Relaxed structures: Fm-3m Pt(111) on R-3c InBO3(10-14)

11 cells of Pt(111) on 2 of InBO3(10-14), with [2-31] along [20-2-1]; the film is strained by +4.2% and −4.3% in the plane and +0.1% along its normal. The learned potential PET-MAD placed the film on the substrate, for up to three pairs of terminations. DFT then relaxed up to 6 Å on each side of the interface, with the rest of the substrate held and the rest of the film rigid, and the same atoms of each slab alone.

The interface (B28In28O84Pt66), relaxed in r2SCAN+rVV10:
206
Lattice="0 7.5975 0 -9.679 0 0 0 0 46.08" pbc="T T F"
O -6.491 1.444 7.085
O -1.652 1.444 7.085
O -8.031 5.245 7.084
O -3.192 5.245 7.084
B -7.197 2.333 7.806
B -2.358 2.333 7.806
O -8.597 2.351 7.78
O -3.757 2.351 7.78
B -7.323 6.133 7.806
O -5.925 6.149 7.779
B -2.484 6.133 7.806
O -1.085 6.149 7.779
In -4.896 0.481 7.971
In -0.056 0.481 7.971
In -9.626 4.28 7.969
In -4.786 4.28 7.969
O -6.555 3.273 8.642
O -1.715 3.273 8.642
O -7.966 7.07 8.645
O -3.127 7.07 8.645
O -5.536 0.775 9.987
O -0.696 0.775 9.987
O -8.985 4.572 9.986
O -4.145 4.572 9.986
O -8.304 1.676 10.717
O -3.465 1.676 10.717
In -7.237 3.561 10.718
In -2.398 3.561 10.718
O -6.215 5.474 10.717
O -1.376 5.474 10.717
In -7.283 7.36 10.718
In -2.444 7.36 10.718
B -4.839 1.67 10.76
B 0.001 1.67 10.76
B -4.841 5.469 10.758
B -0.002 5.469 10.758
O -5.523 2.56 11.548
O -0.683 2.56 11.548
O -8.999 6.361 11.547
O -4.16 6.361 11.547
O -6.57 0.087 12.762
O -1.731 0.087 12.762
O -7.948 3.886 12.762
O -3.109 3.886 12.762
O -8.637 0.965 13.571
B -7.259 0.965 13.571
O -3.798 0.965 13.571
B -2.42 0.965 13.571
In -4.84 2.864 13.571
In 0 2.864 13.571
B -7.259 4.764 13.571
O -5.881 4.764 13.571
B -2.42 4.764 13.571
O -1.042 4.764 13.571
In -4.84 6.663 13.571
In 0 6.663 13.571
O -6.57 1.843 14.379
O -1.731 1.843 14.379
O -7.948 5.641 14.379
O -3.109 5.641 14.379
O -8.99 3.17 15.602
O -4.151 3.17 15.602
O -5.529 6.969 15.602
O -0.689 6.969 15.602
O -8.301 0.249 16.41
B -4.84 0.249 16.41
O -3.462 0.249 16.41
B 0 0.249 16.41
In -7.259 2.148 16.41
In -2.42 2.148 16.41
O -6.217 4.048 16.41
B -4.84 4.048 16.41
O -1.378 4.048 16.41
B 0 4.048 16.41
In -7.259 5.947 16.41
In -2.42 5.947 16.41
O -5.529 1.127 17.218
O -0.689 1.127 17.218
O -8.99 4.925 17.218
O -4.151 4.925 17.218
O -7.948 2.454 18.441
O -3.109 2.454 18.441
O -6.57 6.253 18.441
O -1.731 6.253 18.441
In -4.84 1.432 19.25
In 0 1.432 19.25
B -7.259 3.332 19.25
O -5.881 3.332 19.25
B -2.42 3.332 19.25
O -1.042 3.332 19.25
In -4.84 5.231 19.25
In 0 5.231 19.25
O -8.637 7.13 19.25
B -7.259 7.13 19.25
O -3.798 7.13 19.25
B -2.42 7.13 19.25
O -6.57 0.41 20.058
O -1.731 0.41 20.058
O -7.948 4.209 20.058
O -3.109 4.209 20.058
O -8.981 1.734 21.285
O -4.144 1.746 21.291
O -5.531 5.548 21.281
O -0.696 5.544 21.289
In -7.236 0.687 22.068
In -2.412 0.701 22.091
B -9.671 2.603 22.103
O -6.227 2.613 22.062
B -4.848 2.622 22.095
O -1.371 2.594 22.085
In -7.267 4.503 22.071
In -2.435 4.485 22.071
O -8.308 6.398 22.111
B -4.827 6.417 22.091
O -3.448 6.407 22.068
B -0.008 6.405 22.118
O -8.987 3.479 22.92
O -4.186 3.506 22.909
O -5.489 7.299 22.907
O -0.69 7.275 22.945
O -7.95 0.978 24.062
O -1.71 4.746 24.067
O -6.606 4.869 24.1
O -3.078 1.029 24.159
B -7.217 1.842 24.822
O -5.848 1.879 24.785
O -3.771 5.699 24.824
O -1.044 1.946 24.892
B -2.414 1.974 24.909
B -2.403 5.615 24.859
B -7.281 5.748 24.905
In -9.672 0.044 24.995
In -4.754 0.021 24.974
In -9.665 3.804 24.979
In -4.946 3.849 24.966
O -8.649 5.697 24.99
O -7.889 2.735 25.623
O -3.12 2.939 25.589
O -6.584 6.715 25.594
O -1.67 6.443 25.681
Pt -3.114 3.605 27.635
Pt -5.726 4.327 27.615
Pt -6.768 7.144 27.649
Pt -9.345 0.322 27.681
Pt -4.938 1.573 27.699
Pt -7.568 2.373 27.668
Pt -0.524 3.022 27.694
Pt -1.451 5.816 27.683
Pt -4.118 6.527 27.699
Pt -2.28 0.926 27.847
Pt -8.448 5.077 27.793
Pt -7.765 0.698 29.902
Pt -6.051 2.786 29.935
Pt -1.632 4.207 29.91
Pt -4.253 4.83 29.887
Pt -5.147 0.014 29.976
Pt -0.749 1.417 30.022
Pt -3.407 2.111 30.03
Pt -8.678 3.479 30.008
Pt -6.895 5.523 29.964
Pt -9.559 6.273 29.983
Pt -2.527 6.925 30.027
Pt -3.638 0.502 32.238
Pt -6.278 1.182 32.191
Pt -8.902 1.866 32.192
Pt -1.874 2.59 32.216
Pt -4.538 3.262 32.195
Pt -7.158 3.954 32.217
Pt -0.127 4.648 32.207
Pt -2.766 5.312 32.189
Pt -5.388 6.01 32.175
Pt -8.028 6.717 32.201
Pt -0.997 7.397 32.235
Pt -9.168 0.275 34.438
Pt -2.129 0.965 34.438
Pt -4.769 1.656 34.438
Pt -7.409 2.347 34.438
Pt -0.369 3.038 34.438
Pt -3.009 3.728 34.438
Pt -5.649 4.419 34.438
Pt -8.288 5.109 34.438
Pt -1.249 5.8 34.438
Pt -3.889 6.491 34.438
Pt -6.529 7.182 34.438
Pt -4.994 0.064 36.681
Pt -7.634 0.754 36.681
Pt -0.595 1.445 36.681
Pt -3.234 2.136 36.681
Pt -5.874 2.826 36.681
Pt -8.514 3.517 36.681
Pt -1.475 4.208 36.681
Pt -4.114 4.898 36.681
Pt -6.754 5.589 36.681
Pt -9.394 6.28 36.681
Pt -2.354 6.97 36.681
Pt -3.45 0.544 38.957
Pt -6.089 1.235 38.957
Pt -8.729 1.926 38.957
Pt -1.69 2.616 38.957
Pt -4.33 3.307 38.957
Pt -6.969 3.998 38.957
Pt -9.609 4.689 38.957
Pt -2.57 5.379 38.957
Pt -5.21 6.07 38.957
Pt -7.849 6.761 38.957
Pt -0.81 7.451 38.957

The strained slab of Fm-3m Pt(111) alone (Pt66), relaxed in r2SCAN+rVV10:
66
Lattice="0 7.5975 0 -9.679 0 0 0 0 25.6" pbc="T T F"
Pt -9.324 0.231 7.214
Pt -2.285 0.922 7.213
Pt -4.924 1.613 7.214
Pt -7.564 2.303 7.214
Pt -0.524 2.993 7.214
Pt -3.164 3.684 7.214
Pt -5.804 4.375 7.214
Pt -8.444 5.066 7.214
Pt -1.405 5.757 7.214
Pt -4.044 6.447 7.214
Pt -6.684 7.138 7.214
Pt -5.14 0.019 9.477
Pt -7.78 0.71 9.477
Pt -0.741 1.401 9.477
Pt -3.38 2.091 9.477
Pt -6.02 2.782 9.477
Pt -8.66 3.473 9.477
Pt -1.621 4.164 9.477
Pt -4.26 4.854 9.477
Pt -6.9 5.545 9.477
Pt -9.54 6.236 9.477
Pt -2.501 6.926 9.477
Pt -3.618 0.5 11.701
Pt -6.258 1.191 11.701
Pt -8.898 1.882 11.701
Pt -1.858 2.573 11.701
Pt -4.498 3.263 11.701
Pt -7.138 3.954 11.701
Pt -0.099 4.645 11.7
Pt -2.738 5.335 11.701
Pt -5.378 6.026 11.701
Pt -8.018 6.716 11.701
Pt -0.978 7.407 11.701
Pt -9.128 0.286 13.923
Pt -2.088 0.977 13.923
Pt -4.728 1.668 13.923
Pt -7.368 2.358 13.923
Pt -0.329 3.049 13.923
Pt -2.968 3.74 13.923
Pt -5.608 4.43 13.923
Pt -8.248 5.121 13.923
Pt -1.209 5.812 13.923
Pt -3.848 6.503 13.923
Pt -6.488 7.193 13.923
Pt -4.954 0.075 16.166
Pt -7.593 0.766 16.166
Pt -0.554 1.456 16.166
Pt -3.194 2.147 16.166
Pt -5.834 2.838 16.166
Pt -8.473 3.529 16.166
Pt -1.434 4.219 16.166
Pt -4.074 4.91 16.166
Pt -6.713 5.601 16.166
Pt -9.353 6.291 16.166
Pt -2.314 6.982 16.166
Pt -3.409 0.556 18.442
Pt -6.049 1.247 18.442
Pt -8.689 1.937 18.442
Pt -1.649 2.628 18.442
Pt -4.289 3.319 18.442
Pt -6.929 4.009 18.442
Pt -9.569 4.7 18.442
Pt -2.529 5.391 18.442
Pt -5.169 6.081 18.442
Pt -7.809 6.772 18.442
Pt -0.769 7.463 18.442
